Relaxed crystal structures

Cs2Y2W3O13 (P63/mmc), relaxed in r2SCAN:
{"group": "P6_3/mmc", "cell": {"a": 6.066, "c": 26.07}, "sites": [["Cs", "4f", "1/3", "2/3", 0.0708], ["Y", "4e", 0, 0, 0.1875], ["W", "2c", "1/3", "2/3", 0.25], ["W", "4f", "2/3", "1/3", 0.1149], ["O", "6h", 0.1526, 0.3052, 0.25], ["O", "4f", "1/3", "2/3", 0.1798], ["O", "12k", 0.8285, 0.657, 0.1351], ["O", "4f", "2/3", "1/3", 0.0475]]}

Cs2Y2W3O13 (C2/c), relaxed in r2SCAN:
{"group": "C2/c", "cell": {"a": 5.95, "b": 10.332, "c": 25.429, "beta": 90.43}, "sites": [["Cs", "8f", 0.0552, 0.3572, 0.0676], ["Y", "8f", 0.08, 0.0097, 0.1871], ["W", "4e", 0, 0.3606, 0.25], ["W", "8f", 0.0458, 0.6986, 0.117], ["O", "4e", 0, 0.1843, 0.25], ["O", "8f", 0.2849, 0.4317, 0.2329], ["O", "8f", 0.9109, 0.4032, 0.1823], ["O", "8f", 0.0611, 0.8718, 0.1145], ["O", "8f", 0.3115, 0.1648, 0.1575], ["O", "8f", 0.8021, 0.122, 0.1364], ["O", "8f", -0.0197, 0.647, 0.0526]]}

Cs2Y2W3O13 (Cmcm), no spin, relaxed in r2SCAN:
{"group": "Cmcm", "cell": {"a": 5.959, "b": 10.291, "c": 26.416}, "sites": [["Cs", "8f", 0, 0.3565, 0.0712], ["Y", "8f", 0, 0.0023, 0.1798], ["W", "4c", 0, 0.3325, 0.25], ["W", "8f", 0, 0.6918, 0.1073], ["O", "4c", 0, 0.1507, 0.25], ["O", "16h", 0.2136, 0.3842, 0.2024], ["O", "8f", 0, 0.8656, 0.1108], ["O", "16h", 0.2511, 0.1247, 0.1336], ["O", "8f", 0, 0.6529, 0.0425]]}

Cs2Y2W3O13 (C2/c), relaxed in r2SCAN:
{"group": "C2/c", "cell": {"a": 5.904, "b": 10.18, "c": 28.329, "beta": 92.22}, "sites": [["Cs", "8f", 0.0043, 0.1801, 0.0513], ["Y", "8f", 0.0659, 0.1447, 0.1931], ["W", "4e", 0, 0.4975, 0.25], ["W", "8f", 0.0203, 0.8298, 0.1202], ["O", "4e", 0, 0.3168, 0.25], ["O", "8f", 0.2909, 0.5582, 0.2343], ["O", "8f", 0.9056, 0.5527, 0.1908], ["O", "8f", 0.0231, 0.002, 0.131], ["O", "8f", 0.2558, 0.2708, 0.1392], ["O", "8f", 0.7615, 0.2504, 0.1461], ["O", "8f", 1.0225, 0.8075, 0.0577]]}

CsY(SO3)2 (Pa-3), relaxed in r2SCAN:
{"group": "Pa-3", "cell": {"a": 8.651}, "sites": [["Cs", "4a", 0, 0, 0], ["Y", "4b", 0.5, 0.5, 0.5], ["S", "8c", 0.2354, 0.2354, 0.2354], ["O", "24d", 0.0972, 0.1805, 0.6617]]}

Cs2Y2(SeO5)(SeO4)2 (C2/c), relaxed in r2SCAN:
{"group": "C2/c", "cell": {"a": 5.764, "b": 9.707, "c": 26.252, "beta": 92.39}, "sites": [["Cs", "8f", 0.0056, 0.3385, 0.0649], ["Y", "8f", 0.062, -0.0048, 0.1882], ["Se", "4e", 0, 0.3534, 0.25], ["Se", "8f", 0.0179, 0.6801, 0.1126], ["O", "4e", 0, 0.1767, 0.25], ["O", "8f", 0.2883, 0.403, 0.2352], ["O", "8f", 0.9133, 0.3903, 0.1881], ["O", "8f", 0.0173, 0.849, 0.1204], ["O", "8f", 0.2681, 0.126, 0.1332], ["O", "8f", 0.7461, 0.1073, 0.1399], ["O", "8f", 1.0185, 0.6536, 0.051]]}

Rb2Y2W3O13 (C2/c), relaxed in r2SCAN:
{"group": "C2/c", "cell": {"a": 5.896, "b": 10.137, "c": 27.353, "beta": 92.26}, "sites": [["Rb", "8f", 0.0011, 0.1942, 0.0518], ["Y", "8f", 0.0656, 0.1438, 0.1911], ["W", "4e", 0, 0.4961, 0.25], ["W", "8f", 0.0198, 0.8309, 0.1159], ["O", "4e", 0, 0.3148, 0.25], ["O", "8f", 0.2912, 0.5561, 0.2336], ["O", "8f", 0.905, 0.5516, 0.1887], ["O", "8f", 0.0256, 0.0052, 0.1245], ["O", "8f", 0.2553, 0.2756, 0.1371], ["O", "8f", 0.7614, 0.2532, 0.1436], ["O", "8f", 0.0209, 0.7994, 0.0518]]}
